Relaxed point defects in Al2SiO5 (P-1)

Each is one defect in a periodic cell, named by the atoms that it adds and removes. Nearby atoms may have rearranged, and its site needn't be the most stable one. Unless it was free, the lattice is the bulk crystal's, which may come from another functional.

One interstitial C atom (Al24CO60Si12, charge -2), loosely relaxed in r2SCAN:
97
Lattice="5.5683 -2.2045 -7.5353 6.9454 6.9929 -0.0011 4.2025 -4.787 7.5352" pbc="T T T"
O 6.355 -2.632 -6.377
O 7.747 1.653 -5.828
O 10.432 1.896 -5.44
Al 9.068 0.502 -5.251
Al 6.289 0.71 -5.3
O 7.537 -0.701 -5.146
Si 10.408 3.489 -5.011
O 4.992 -0.531 -4.756
O 10.55 -0.529 -4.733
Al 6.235 -2.046 -4.618
O 11.773 3.803 -4.181
O 7.758 -3.127 -4.105
O 9.186 3.884 -4.021
O 9.005 0.924 -3.425
O 6.394 0.999 -3.366
O 11.954 0.991 -3.358
Al 10.511 -0.168 -2.9
Al 4.963 -0.142 -2.92
O 6.212 -1.647 -2.799
Si 7.728 1.325 -2.495
Si 13.302 1.314 -2.501
Al 7.725 -2.729 -2.287
O 3.679 -1.535 -2.337
O 9.259 -1.538 -2.341
Al 4.957 -2.89 -2.151
Al 10.519 -2.935 -2.227
Al 9.105 4.265 -2.219
O 13.283 2.903 -2.101
O 7.739 2.914 -2.037
O 9.075 -4.023 -1.769
O 4.887 3.001 -1.74
O 10.452 3.028 -1.696
O 4.824 0.451 -1.164
O 10.379 0.46 -1.19
O 2.26 0.44 -1.101
O 7.759 0.467 -1.116
O 13.411 0.472 -1.11
O 7.622 -2.206 -0.586
Al 3.647 -0.954 -0.588
Al 14.693 -0.945 -0.616
Si 9.043 -5.058 -0.489
O 10.646 -2.306 -0.475
O 13.278 -2.195 -0.522
Al 9.262 -1.014 -0.492
Si 4.851 1.948 -0.492
Si 10.424 1.928 -0.463
O 9.033 4.871 -0.45
O 5.092 -2.097 -0.385
O 6.388 4.852 -0.386
O 10.388 -4.872 0.402
O 6.174 2.223 0.407
O 11.746 2.262 0.417
O 7.758 -4.862 0.487
Si 11.976 -2.019 0.47
Si 6.48 -1.782 0.53
O 3.57 2.085 0.498
O 9.117 2.059 0.512
Si 7.723 5.063 0.504
Al 2.042 0.944 0.632
Al 7.501 0.956 0.6
Al 13.088 0.967 0.657
O 8.202 -0.74 1.034
O 10.278 -0.453 1.144
O 14.46 -0.455 1.125
O 3.334 -0.445 1.119
O 6.021 -0.286 1.147
C 11.774 -0.431 1.178
O 6.389 -2.904 1.764
O 7.722 3.988 1.75
O 3.498 -2.886 2.082
O 9.141 -2.869 2.067
Al 7.725 -4.177 2.249
Al 4.947 -4.022 2.238
Al 9.085 2.715 2.277
Al 6.277 2.933 2.252
Si 9.192 -1.198 2.379
O 7.53 1.555 2.362
O 13.174 1.652 2.407
Si 3.478 -1.299 2.509
O 10.588 1.708 2.826
Al 6.263 0.149 2.917
Al 11.875 0.154 2.994
O 4.809 -0.99 3.39
O 7.852 -0.853 3.401
O 10.399 -0.992 3.513
O 7.677 -3.852 4.117
O 9.014 3.134 4.104
O 5.027 -3.768 4.204
Al 10.543 2.066 4.642
O 6.236 0.545 4.741
O 11.829 0.578 4.813
Si 6.39 -3.482 5.039
Al 7.755 -0.533 5.213
O 9.256 0.694 5.176
Al 10.51 -0.7 5.324
O 6.39 -1.89 5.429
O 10.396 2.627 6.401

One interstitial C atom (Al24CO60Si12, charge -1, atomic moments summing to 0.6 μB), loosely relaxed in r2SCAN:
97
Lattice="5.5683 -2.2045 -7.5353 6.9454 6.9929 -0.0011 4.2025 -4.787 7.5352" pbc="T T T"
O 6.355 -2.626 -6.375
O 7.746 1.694 -5.832
O 10.43 1.897 -5.446
Al 9.073 0.502 -5.254
Al 6.292 0.721 -5.293
O 7.54 -0.684 -5.147
Si 10.403 3.486 -5.014
O 4.992 -0.516 -4.752
Al 6.234 -2.04 -4.617
O 11.759 3.805 -4.177
O 7.746 -3.126 -4.104
O 9.153 3.892 -4.057
O 9.014 0.93 -3.43
O 6.392 1.003 -3.368
O 11.947 0.987 -3.341
Al 10.513 -0.173 -2.906
Al 4.961 -0.143 -2.913
O 6.197 -1.652 -2.791
Si 7.731 1.326 -2.505
Si 13.291 1.304 -2.479
O 3.655 -1.544 -2.356
O 9.23 -1.545 -2.364
Al 10.503 -2.935 -2.254
Al 7.699 -2.736 -2.277
Al 4.928 -2.907 -2.192
Al 9.093 4.253 -2.22
O 13.273 2.898 -2.08
O 7.74 2.912 -2.04
O 9.058 -4.007 -1.758
O 4.891 2.99 -1.75
O 10.444 3.005 -1.703
O 4.819 0.432 -1.156
O 10.377 0.428 -1.166
O 2.253 0.44 -1.099
O 7.778 0.462 -1.129
O 13.388 0.458 -1.072
O 7.592 -2.162 -0.551
O 13.284 -2.215 -0.554
Al 3.599 -0.955 -0.608
Al 9.176 -0.993 -0.567
Al 14.703 -0.956 -0.618
Si 9.054 -5.047 -0.484
O 10.614 -2.281 -0.495
Si 4.853 1.938 -0.497
Si 10.428 1.915 -0.463
O 9.021 4.867 -0.451
O 5.016 -2.146 -0.398
O 6.38 4.849 -0.38
O 10.398 -4.853 0.403
Si 11.973 -2.089 0.393
O 6.178 2.2 0.403
O 11.76 2.176 0.435
O 7.775 -4.84 0.507
Si 6.367 -1.846 0.496
O 3.567 2.097 0.491
O 9.132 2.069 0.518
Si 7.717 5.065 0.51
Al 2.045 0.948 0.635
Al 7.531 0.962 0.598
Al 13.205 1.004 0.693
O 8.383 -0.6 1.035
O 3.34 -0.443 1.114
O 14.472 -0.447 1.121
O 6.095 -0.344 1.135
O 10.451 -0.467 1.217
C 11.822 -0.481 1.172
O 6.364 -2.928 1.753
O 7.715 3.99 1.755
O 3.488 -2.891 2.085
O 9.147 -2.845 2.064
Al 7.737 -4.146 2.272
Al 4.933 -4.019 2.257
Al 9.073 2.723 2.284
Al 6.275 2.93 2.252
Si 9.206 -1.182 2.392
O 7.526 1.559 2.365
O 13.176 1.651 2.431
Si 3.465 -1.298 2.506
O 4.983 1.67 2.793
O 10.594 1.706 2.837
Al 6.269 0.142 2.904
Al 11.887 0.243 3.025
O 4.806 -0.994 3.374
O 7.853 -0.864 3.389
O 10.426 -0.964 3.512
O 7.675 -3.838 4.123
O 9.005 3.127 4.123
O 5.019 -3.764 4.209
O 6.23 0.54 4.732
Al 10.531 2.077 4.66
O 11.831 0.593 4.833
Si 6.384 -3.478 5.045
Al 7.756 -0.548 5.191
O 9.258 0.691 5.174
Al 10.513 -0.702 5.334
O 6.378 -1.886 5.431
O 10.385 2.637 6.414

One interstitial C atom (Al24CO60Si12, charge +1, atomic moments summing to 0.7 μB), loosely relaxed in r2SCAN:
97
Lattice="5.5683 -2.2045 -7.5353 6.9454 6.9929 -0.0011 4.2025 -4.787 7.5352" pbc="T T T"
O 6.354 -2.619 -6.375
O 10.438 1.884 -5.499
Al 9.089 0.529 -5.298
O 7.513 -0.619 -5.172
Si 10.392 3.47 -5.051
O 4.986 -0.499 -4.767
Al 6.216 -2.026 -4.624
O 11.728 3.813 -4.18
O 7.728 -3.099 -4.108
O 9.1 3.835 -4.11
C 6.691 1.364 -3.62
O 9.213 0.949 -3.431
O 11.972 0.982 -3.381
O 5.659 1.269 -3.014
Al 4.688 -0.296 -2.918
Al 10.606 -0.196 -2.921
O 6.145 -1.617 -2.794
Si 13.306 1.31 -2.518
O 3.586 -1.604 -2.362
O 9.224 -1.542 -2.396
Si 8.093 1.446 -2.409
Al 10.475 -2.937 -2.261
Al 7.682 -2.714 -2.286
Al 9.055 4.298 -2.262
Al 4.902 -2.961 -2.232
O 13.276 2.906 -2.095
O 7.77 2.975 -1.968
O 9.03 -3.987 -1.771
O 4.843 3.029 -1.683
O 10.412 2.972 -1.738
O 2.185 0.411 -1.116
O 4.713 0.36 -1.113
O 10.413 0.411 -1.149
O 7.867 0.468 -1.139
O 13.379 0.454 -1.119
Al 3.548 -1.006 -0.577
Al 9.162 -0.977 -0.642
Al 14.697 -0.952 -0.644
Si 9.009 -5.079 -0.549
O 7.621 -2.103 -0.517
O 13.202 -2.092 -0.536
Si 4.831 1.885 -0.489
Si 10.45 1.915 -0.471
O 8.995 4.872 -0.468
O 4.986 -2.182 -0.417
O 10.57 -2.167 -0.429
O 6.367 4.858 -0.401
O 10.379 -4.877 0.309
Si 11.92 -1.906 0.435
O 6.188 2.115 0.375
O 11.778 2.161 0.406
O 7.753 -4.873 0.469
Si 6.328 -1.94 0.468
O 3.543 2.088 0.486
O 9.139 2.108 0.48
Si 7.698 5.069 0.503
Al 2.052 0.923 0.613
Al 7.626 0.95 0.623
Al 13.188 0.955 0.62
O 3.35 -0.45 1.125
O 6.383 -0.435 1.125
O 8.962 -0.442 1.088
O 11.934 -0.423 1.134
O 14.502 -0.442 1.096
O 11.936 -3.023 1.629
O 6.317 -3.005 1.722
O 7.698 3.983 1.733
Al 10.449 -4.084 1.936
O 9.034 -2.899 2.006
O 3.467 -2.906 2.069
Al 7.66 -4.24 2.238
Al 6.281 2.905 2.209
Al 11.834 2.914 2.229
Al 9.058 2.73 2.257
O 7.549 1.534 2.362
O 13.104 1.535 2.366
Si 3.445 -1.319 2.513
Si 9.034 -1.312 2.473
O 5.006 1.637 2.754
O 10.545 1.633 2.762
Al 6.239 0.137 2.884
Al 11.809 0.147 2.9
O 4.805 -1.005 3.348
O 10.399 -1.071 3.366
O 7.758 -0.943 3.41
O 7.51 -3.944 4.075
O 9.014 3.123 4.09
O 4.936 -3.79 4.17
Al 10.491 2.033 4.595
O 6.215 0.521 4.731
O 11.764 0.542 4.74
Si 6.279 -3.501 5.038
O 9.219 0.649 5.136
Al 7.696 -0.553 5.248
O 6.32 -1.906 5.445
Al 10.483 -0.683 5.368
O 10.361 2.612 6.357

One interstitial C atom (Al24CO60Si12, charge +3, atomic moments summing to 0.7 μB), loosely relaxed in r2SCAN:
97
Lattice="5.5683 -2.2045 -7.5353 6.9454 6.9929 -0.0011 4.2025 -4.787 7.5352" pbc="T T T"
O 6.379 -2.585 -6.374
O 10.471 1.962 -5.442
Al 9.168 0.666 -5.326
Si 10.398 3.549 -5.006
O 7.548 -0.584 -4.908
O 5.034 -0.455 -4.7
Al 6.186 -2.081 -4.641
O 7.71 -3.129 -4.083
O 9.095 3.88 -4.091
O 11.743 3.878 -4.099
O 9.023 0.777 -3.488
O 11.974 1.07 -3.357
O 6.514 1.018 -3.171
Si 7.784 -0.258 -3.089
Al 4.79 -0.109 -2.897
Al 10.621 -0.05 -2.939
O 11.694 -1.619 -2.766
O 6.451 -1.436 -2.81
Si 13.316 1.333 -2.488
O 3.679 -1.539 -2.377
O 8.958 -1.425 -2.415
Al 10.513 -2.963 -2.279
Al 9.024 4.253 -2.276
Al 7.676 -2.888 -2.197
Al 11.762 4.014 -2.151
C 6.993 1.656 -1.98
O 7.526 2.864 -2.049
O 13.238 2.947 -2.047
O 10.344 2.978 -1.751
O 9.082 -3.961 -1.7
O 7.633 0.62 -1.315
O 10.294 0.388 -1.154
O 2.222 0.449 -1.11
O 4.76 0.446 -1.149
O 13.384 0.487 -1.094
Al 3.55 -0.953 -0.615
Al 14.706 -0.917 -0.608
Si 9.072 -5.068 -0.453
O 10.58 -2.182 -0.45
O 7.634 -2.07 -0.481
O 13.201 -2.078 -0.49
Al 9.223 -1.043 -0.539
Si 10.358 1.907 -0.493
Si 4.845 1.965 -0.501
O 8.993 4.885 -0.507
O 5.014 -2.135 -0.443
O 6.353 4.884 -0.396
O 6.173 2.188 0.417
O 11.711 2.157 0.375
O 10.424 -4.851 0.456
O 7.779 -4.829 0.506
Si 6.324 -1.897 0.496
Si 11.917 -1.897 0.475
O 3.541 2.133 0.515
O 9.068 2.12 0.468
Si 7.702 5.092 0.477
Al 2.087 0.95 0.616
Al 7.592 0.991 0.647
Al 13.165 0.994 0.633
O 3.347 -0.416 1.124
O 6.352 -0.383 1.129
O 8.907 -0.406 1.091
O 11.915 -0.404 1.145
O 14.517 -0.386 1.133
O 6.306 -2.969 1.733
O 11.903 -2.987 1.717
O 7.718 4.039 1.738
Al 10.438 -3.994 2.107
O 3.473 -2.88 2.054
O 9.041 -2.845 2.082
Al 11.824 2.94 2.224
Al 6.314 2.965 2.207
Al 7.652 -4.2 2.264
Al 9.061 2.76 2.269
O 7.553 1.583 2.39
O 13.099 1.581 2.37
Si 3.428 -1.307 2.508
Si 8.992 -1.246 2.518
O 5.04 1.703 2.753
O 10.543 1.684 2.783
Al 6.21 0.208 2.897
Al 11.78 0.177 2.914
O 10.339 -0.954 3.366
O 4.757 -0.941 3.381
O 7.698 -0.868 3.428
O 7.606 -3.826 4.098
O 9.029 3.195 4.118
O 4.981 -3.764 4.178
Al 10.508 2.087 4.623
O 11.761 0.539 4.764
Si 6.322 -3.462 5.041
O 9.183 0.724 5.16
Al 10.413 -0.629 5.305
Al 7.674 -0.487 5.271
O 6.332 -1.873 5.469
O 9.001 -1.731 5.799
O 10.397 2.655 6.399

One interstitial Zn atom (Al24O60Si12Zn), loosely relaxed in r2SCAN:
97
Lattice="5.5683 -2.2045 -7.5353 6.9454 6.9929 -0.0011 4.2025 -4.787 7.5352" pbc="T T T"
O 6.481 -2.633 -6.347
O 10.465 1.899 -5.424
Al 9.087 0.607 -5.262
Al 6.309 0.771 -5.282
O 7.546 -0.636 -5.146
Si 10.462 3.546 -5.073
O 5.01 -0.51 -4.737
Al 6.361 -2.111 -4.488
O 7.801 -3.133 -4.055
O 9.14 3.908 -4.102
O 11.831 3.715 -4
O 9.001 0.934 -3.419
O 6.37 1.002 -3.347
O 11.94 1.002 -3.348
Al 4.949 -0.152 -2.881
Al 10.507 -0.138 -2.918
O 6.245 -1.634 -2.721
Si 7.722 1.314 -2.488
Si 13.278 1.326 -2.494
O 3.665 -1.527 -2.359
O 9.227 -1.526 -2.351
Al 9.074 4.265 -2.295
Al 4.923 -2.93 -2.183
Al 10.529 -2.865 -2.186
Al 7.722 -2.711 -2.217
O 7.703 2.908 -2.068
O 13.322 2.899 -1.996
O 9.082 -3.946 -1.769
O 4.869 2.97 -1.773
O 10.403 3.031 -1.723
O 10.364 0.46 -1.161
O 2.235 0.446 -1.087
O 4.804 0.429 -1.135
O 7.8 0.446 -1.1
O 13.314 0.427 -1.114
O 13.09 -2.291 -0.679
Al 14.521 -1.09 -0.677
Si 9.056 -5.006 -0.566
Al 3.566 -0.961 -0.615
Al 9.19 -0.947 -0.593
Si 4.853 1.941 -0.49
Si 10.368 1.958 -0.493
O 8.986 4.881 -0.497
O 5.002 -2.148 -0.394
O 7.648 -2.131 -0.448
O 10.615 -2.121 -0.387
O 6.339 4.873 -0.397
O 10.359 -4.877 0.407
O 6.187 2.171 0.401
O 11.706 2.218 0.391
O 7.786 -4.926 0.499
Si 6.335 -1.91 0.497
Si 12.02 -1.817 0.519
O 3.567 2.139 0.495
O 9.093 2.135 0.498
Si 7.699 5.046 0.485
Al 12.929 0.887 0.601
Al 2.108 0.987 0.648
Al 7.599 0.965 0.628
O 13.642 -0.909 0.946
O 3.405 -0.438 1.119
O 6.34 -0.404 1.141
O 8.883 -0.43 1.11
O 11.527 -0.306 1.158
Zn 15.701 0.364 1.316
O 6.314 -2.997 1.742
O 11.927 -2.96 1.746
O 7.702 4 1.745
O 3.471 -2.893 2.083
O 9.051 -2.898 2.065
Al 11.815 2.919 2.234
Al 7.649 -4.19 2.279
O 13.087 1.544 2.324
Al 9.045 2.74 2.284
Al 6.27 2.938 2.251
O 7.525 1.557 2.382
Si 3.493 -1.306 2.511
Si 9.03 -1.298 2.483
O 4.972 1.676 2.78
O 10.524 1.674 2.795
Al 11.767 0.139 2.924
Al 6.213 0.179 2.897
O 4.83 -0.99 3.359
O 10.348 -1.008 3.39
O 7.721 -0.945 3.383
O 7.621 -3.884 4.108
O 8.998 3.138 4.125
O 4.986 -3.83 4.184
Al 10.487 2.027 4.628
O 6.203 0.557 4.712
O 11.755 0.545 4.758
Si 6.331 -3.507 5.037
O 9.205 0.641 5.122
Al 7.672 -0.612 5.175
Al 10.48 -0.726 5.3
O 6.306 -1.92 5.417
O 10.341 2.649 6.397

One interstitial Zn atom (Al24O60Si12Zn, charge -2), loosely relaxed in r2SCAN:
97
Lattice="5.5683 -2.2045 -7.5353 6.9454 6.9929 -0.0011 4.2025 -4.787 7.5352" pbc="T T T"
O 6.517 -2.652 -6.322
Al 6.312 0.754 -5.36
O 10.452 1.855 -5.394
Al 9.072 0.596 -5.252
O 7.565 -0.634 -5.139
Si 10.533 3.506 -5.011
O 5.014 -0.527 -4.741
Al 6.314 -2.137 -4.471
O 9.161 3.873 -4.083
O 7.792 -3.144 -4.04
O 11.856 3.634 -3.888
O 9.001 0.907 -3.4
O 6.372 1.002 -3.356
O 11.924 0.967 -3.345
Al 4.957 -0.155 -2.9
Al 10.502 -0.189 -2.904
O 6.245 -1.64 -2.704
Si 7.716 1.313 -2.491
Si 13.276 1.331 -2.523
O 9.233 -1.566 -2.322
O 3.663 -1.535 -2.345
Al 9.077 4.258 -2.293
Al 7.751 -2.796 -2.159
Al 4.936 -2.928 -2.133
Al 10.504 -2.942 -2.074
O 7.698 2.911 -2.073
O 13.317 2.887 -1.994
O 4.882 2.968 -1.782
O 10.401 3.029 -1.691
O 9.069 -4.004 -1.628
O 10.356 0.45 -1.159
O 2.235 0.441 -1.099
O 4.805 0.431 -1.144
O 13.311 0.441 -1.148
O 7.795 0.464 -1.096
O 13.125 -2.274 -0.685
Al 14.592 -0.963 -0.7
Al 9.199 -0.961 -0.577
Al 3.555 -0.947 -0.612
Si 4.85 1.945 -0.499
Si 10.381 1.937 -0.478
O 8.978 4.885 -0.496
Si 8.948 -5.208 -0.355
O 4.998 -2.146 -0.372
O 7.632 -2.055 -0.444
O 10.652 -2.088 -0.359
O 6.347 4.882 -0.426
O 10.448 -4.759 0.386
O 7.53 -4.538 0.405
O 6.18 2.167 0.4
O 11.713 2.219 0.398
Si 6.333 -1.909 0.521
Si 12.082 -1.771 0.53
O 3.572 2.135 0.491
O 9.087 2.125 0.49
Si 7.682 5.06 0.485
Al 2.066 1.023 0.634
Al 7.585 0.954 0.632
Al 13.096 0.986 0.582
O 13.639 -0.901 0.938
O 3.413 -0.431 1.121
O 8.882 -0.42 1.118
O 6.329 -0.392 1.151
O 11.54 -0.279 1.158
Zn 15.65 0.264 1.272
O 7.676 3.984 1.722
O 6.269 -2.917 1.819
O 11.952 -2.937 1.759
O 3.451 -2.888 2.056
O 9.057 -2.886 2.077
Al 7.642 -4.176 2.235
Al 9.031 2.749 2.248
Al 11.818 2.929 2.215
O 13.097 1.548 2.341
Al 6.258 2.909 2.259
O 7.517 1.546 2.377
Si 3.478 -1.305 2.514
Si 9.043 -1.292 2.489
O 10.518 1.681 2.746
O 4.963 1.643 2.788
Al 6.19 0.145 2.918
Al 11.824 0.127 2.893
O 4.811 -1.012 3.368
O 10.363 -1 3.383
O 7.729 -0.942 3.385
O 8.952 3.149 4.044
O 7.631 -3.894 4.099
O 5.016 -3.827 4.112
Al 10.489 2.03 4.53
O 6.18 0.521 4.729
O 11.772 0.541 4.72
Si 6.326 -3.517 5.015
O 9.196 0.634 5.088
Al 7.679 -0.592 5.183
Al 10.48 -0.703 5.287
O 6.33 -1.934 5.409
O 10.366 2.644 6.14

One interstitial Zn atom (Al24O60Si12Zn, charge -4), loosely relaxed in r2SCAN:
97
Lattice="5.5683 -2.2045 -7.5353 6.9454 6.9929 -0.0011 4.2025 -4.787 7.5352" pbc="T T T"
O 6.363 -2.658 -6.356
O 10.394 1.874 -5.522
Al 6.283 0.712 -5.397
Al 9.036 0.534 -5.338
O 7.513 -0.687 -5.185
Si 10.392 3.448 -5.031
O 4.987 -0.521 -4.726
Al 6.208 -2.042 -4.616
O 11.725 3.801 -4.17
O 7.693 -3.13 -4.13
O 9.091 3.825 -4.115
O 11.858 1.077 -3.587
O 8.958 0.914 -3.506
O 6.383 0.988 -3.377
Al 10.505 -0.136 -3.021
Al 4.991 -0.169 -2.904
O 6.181 -1.672 -2.788
Si 7.719 1.299 -2.513
O 9.115 -1.656 -2.44
O 3.634 -1.566 -2.377
Si 13.137 1.155 -2.425
Al 7.646 -2.858 -2.279
Al 10.432 -2.971 -2.234
Al 4.9 -2.949 -2.225
Al 9.083 4.202 -2.244
O 13.223 2.883 -2.131
Al 6.297 4.088 -2.096
O 7.738 2.874 -2.012
O 9.004 -4.083 -1.772
O 4.88 2.944 -1.749
O 10.45 2.991 -1.698
O 10.079 0.35 -1.315
O 4.82 0.405 -1.164
O 2.298 0.423 -1.102
O 7.666 0.415 -1.144
O 14.281 0.947 -0.92
Zn 12.045 0.067 -0.789
Al 9.05 -1.046 -0.696
Al 3.57 -0.959 -0.633
Si 8.902 -5.219 -0.529
O 13.268 -2.407 -0.467
O 10.489 -2.267 -0.48
O 7.56 -2.176 -0.507
Al 14.579 -0.986 -0.536
Si 4.847 1.903 -0.501
O 9.001 4.873 -0.476
O 5.01 -2.068 -0.417
Si 10.69 1.875 -0.404
O 6.353 4.799 -0.352
O 10.309 -4.908 0.39
Si 11.856 -1.831 0.425
O 6.188 2.152 0.38
Si 6.323 -1.908 0.526
O 3.555 2.028 0.472
O 9.253 2.043 0.519
Si 7.706 5.056 0.494
Al 1.977 0.945 0.602
Al 7.659 0.956 0.585
Al 13.204 1.464 0.556
O 11.785 2.725 0.588
O 7.851 -4.604 0.672
O 8.75 -0.486 1.01
O 3.338 -0.472 1.102
O 6.283 -0.387 1.129
O 14.579 -0.457 1.164
O 11.934 -3.084 1.628
O 11.002 -0.856 1.608
O 7.716 3.952 1.696
O 6.379 -2.869 1.882
O 9.158 -2.836 2.132
O 3.418 -2.892 2.185
Al 6.256 2.905 2.171
O 7.526 1.537 2.326
Al 9.056 2.706 2.3
Al 7.773 -4.079 2.354
Al 4.892 -3.998 2.352
Si 9.313 -1.203 2.423
O 13.054 1.544 2.377
Si 3.42 -1.3 2.509
O 4.942 1.624 2.712
Al 6.287 0.107 2.884
O 10.545 1.655 2.86
Al 11.748 0.127 2.978
O 4.786 -1.02 3.332
O 7.868 -0.857 3.371
O 10.319 -0.96 3.698
O 8.929 3.056 4.122
O 7.653 -3.871 4.154
O 5.022 -3.797 4.184
O 6.153 0.471 4.682
Al 10.489 2.036 4.692
O 11.831 0.534 4.814
Si 6.35 -3.502 5.059
Al 7.728 -0.56 5.232
O 9.215 0.695 5.266
O 6.33 -1.913 5.418
O 10.822 2.518 6.389

One interstitial Zn atom (Al24O60Si12Zn, charge -3, atomic moments summing to 0.6 μB), loosely relaxed in r2SCAN:
97
Lattice="5.5683 -2.2045 -7.5353 6.9454 6.9929 -0.0011 4.2025 -4.787 7.5352" pbc="T T T"
Zn 11.581 4.873 -6.384
O 6.707 -2.58 -6.182
O 10.443 1.863 -5.366
Al 6.321 0.765 -5.335
Al 9.082 0.623 -5.239
O 7.615 -0.562 -5.101
Si 10.547 3.532 -5.032
O 5.05 -0.514 -4.704
Al 6.333 -2.098 -4.442
O 9.17 3.887 -4.077
O 7.819 -3.128 -3.989
O 11.851 3.676 -3.886
O 9.02 0.914 -3.381
O 6.378 1.012 -3.331
O 11.922 0.972 -3.331
Al 4.952 -0.15 -2.877
Al 10.51 -0.185 -2.901
O 6.246 -1.634 -2.67
Si 7.729 1.31 -2.483
Si 13.279 1.323 -2.513
O 9.234 -1.564 -2.312
O 3.639 -1.529 -2.316
Al 9.035 4.284 -2.255
Al 4.919 -2.917 -2.127
Al 10.498 -2.942 -2.084
Al 7.749 -2.814 -2.135
O 7.701 2.902 -2.099
O 13.304 2.883 -1.985
O 4.837 2.921 -1.838
O 10.382 3.051 -1.669
O 9.08 -4.008 -1.606
O 10.362 0.454 -1.156
O 4.793 0.421 -1.134
O 13.325 0.422 -1.145
O 2.232 0.482 -1.079
O 7.805 0.454 -1.091
O 13.123 -2.279 -0.695
Al 14.631 -1.048 -0.719
Al 3.495 -0.959 -0.579
Al 9.2 -0.959 -0.578
O 6.281 4.67 -0.576
Si 4.841 1.943 -0.515
Si 10.386 1.942 -0.474
O 8.856 4.969 -0.475
O 4.987 -2.152 -0.363
O 7.632 -2.07 -0.429
O 10.657 -2.08 -0.361
Si 8.982 -5.242 -0.343
O 10.463 -4.733 0.408
O 7.554 -4.596 0.41
O 6.17 2.141 0.388
O 11.726 2.212 0.391
Si 6.325 -1.918 0.526
Si 12.091 -1.77 0.524
O 9.085 2.125 0.482
O 3.581 2.169 0.492
Si 7.452 5.189 0.522
Al 7.583 0.958 0.632
Al 13.13 0.972 0.584
Al 2.092 1.06 0.671
O 13.672 -0.913 0.94
O 3.51 -0.405 1.139
O 8.89 -0.42 1.114
O 11.568 -0.273 1.14
O 6.343 -0.402 1.155
O 7.647 3.995 1.71
O 6.282 -2.944 1.809
O 11.955 -2.909 1.766
O 3.453 -2.87 2.055
O 9.05 -2.898 2.078
Al 7.666 -4.246 2.241
Al 9.012 2.805 2.215
Al 11.817 2.928 2.208
O 13.089 1.543 2.34
Al 6.259 2.928 2.252
O 7.509 1.551 2.37
Si 3.475 -1.286 2.521
Si 9.029 -1.305 2.475
O 10.502 1.696 2.715
O 4.968 1.651 2.792
Al 11.843 0.122 2.88
Al 6.183 0.155 2.91
O 10.361 -1.014 3.349
O 4.815 -1.011 3.383
O 7.716 -0.949 3.368
O 8.937 3.16 4.024
O 7.62 -3.908 4.101
O 5.013 -3.833 4.106
Al 10.462 2.014 4.495
O 6.179 0.525 4.726
O 11.743 0.541 4.682
Si 6.318 -3.517 5.015
O 9.16 0.621 5.029
Al 10.457 -0.743 5.234
Al 7.668 -0.599 5.167
O 6.319 -1.929 5.397
O 10.34 2.651 6.088

One interstitial Zn atom (Al24O60Si12Zn, charge -1, atomic moments summing to 0.7 μB), loosely relaxed in r2SCAN:
97
Lattice="5.5683 -2.2045 -7.5353 6.9454 6.9929 -0.0011 4.2025 -4.787 7.5352" pbc="T T T"
O 6.515 -2.654 -6.324
Zn 11.493 5.087 -6.239
O 10.459 1.876 -5.404
Al 9.081 0.599 -5.255
Al 6.309 0.764 -5.324
O 7.554 -0.64 -5.139
Si 10.474 3.526 -5.05
O 5.009 -0.518 -4.748
Al 6.359 -2.116 -4.476
O 9.141 3.891 -4.09
O 7.805 -3.142 -4.041
O 11.841 3.688 -3.964
O 8.999 0.917 -3.409
O 6.37 1 -3.355
O 11.931 0.982 -3.341
Al 4.951 -0.153 -2.896
Al 10.503 -0.168 -2.908
O 6.248 -1.639 -2.712
Si 7.717 1.311 -2.49
Si 13.278 1.323 -2.504
O 3.663 -1.53 -2.356
O 9.229 -1.552 -2.332
Al 9.073 4.262 -2.294
Al 4.928 -2.929 -2.17
Al 7.738 -2.765 -2.181
Al 10.516 -2.908 -2.123
O 7.698 2.908 -2.071
O 13.313 2.891 -2.001
O 4.875 2.971 -1.776
O 9.079 -3.981 -1.675
O 10.402 3.029 -1.714
O 10.357 0.456 -1.16
O 2.233 0.443 -1.094
O 4.803 0.432 -1.142
O 13.317 0.43 -1.123
O 7.795 0.453 -1.098
O 13.112 -2.274 -0.681
Al 14.566 -1.027 -0.679
Al 3.563 -0.953 -0.615
Al 9.193 -0.956 -0.584
Si 4.851 1.944 -0.495
Si 10.373 1.95 -0.489
O 8.987 4.881 -0.498
Si 9.013 -5.117 -0.447
O 4.999 -2.146 -0.388
O 7.637 -2.097 -0.441
O 10.637 -2.1 -0.368
O 6.35 4.875 -0.411
O 10.427 -4.792 0.394
O 7.626 -4.712 0.44
O 6.183 2.169 0.402
O 11.705 2.224 0.394
Si 6.33 -1.906 0.508
Si 12.054 -1.794 0.528
O 3.57 2.138 0.495
O 9.088 2.131 0.491
Si 7.698 5.049 0.486
Al 13.008 0.943 0.596
Al 2.09 1.005 0.641
Al 7.59 0.96 0.629
O 13.643 -0.922 0.963
O 3.416 -0.434 1.121
O 6.333 -0.396 1.147
O 8.884 -0.423 1.114
O 11.546 -0.282 1.152
O 7.687 3.988 1.733
O 6.288 -2.955 1.779
O 11.941 -2.947 1.757
O 3.458 -2.891 2.067
O 9.052 -2.891 2.07
Al 11.814 2.928 2.224
Al 7.642 -4.182 2.255
O 13.087 1.547 2.338
Al 9.035 2.744 2.263
Al 6.263 2.922 2.259
O 7.519 1.55 2.379
Si 3.49 -1.306 2.513
Si 9.034 -1.295 2.485
O 4.966 1.657 2.786
O 10.518 1.677 2.767
Al 11.79 0.139 2.908
Al 6.201 0.16 2.909
O 4.823 -1.005 3.367
O 10.354 -1.002 3.383
O 7.724 -0.942 3.385
O 7.625 -3.889 4.102
O 5.002 -3.826 4.142
O 8.968 3.14 4.078
Al 10.485 2.032 4.57
O 6.188 0.537 4.724
O 11.762 0.545 4.738
Si 6.328 -3.51 5.024
O 9.2 0.636 5.107
Al 7.677 -0.597 5.181
Al 10.479 -0.713 5.292
O 6.322 -1.926 5.416
O 10.349 2.649 6.23
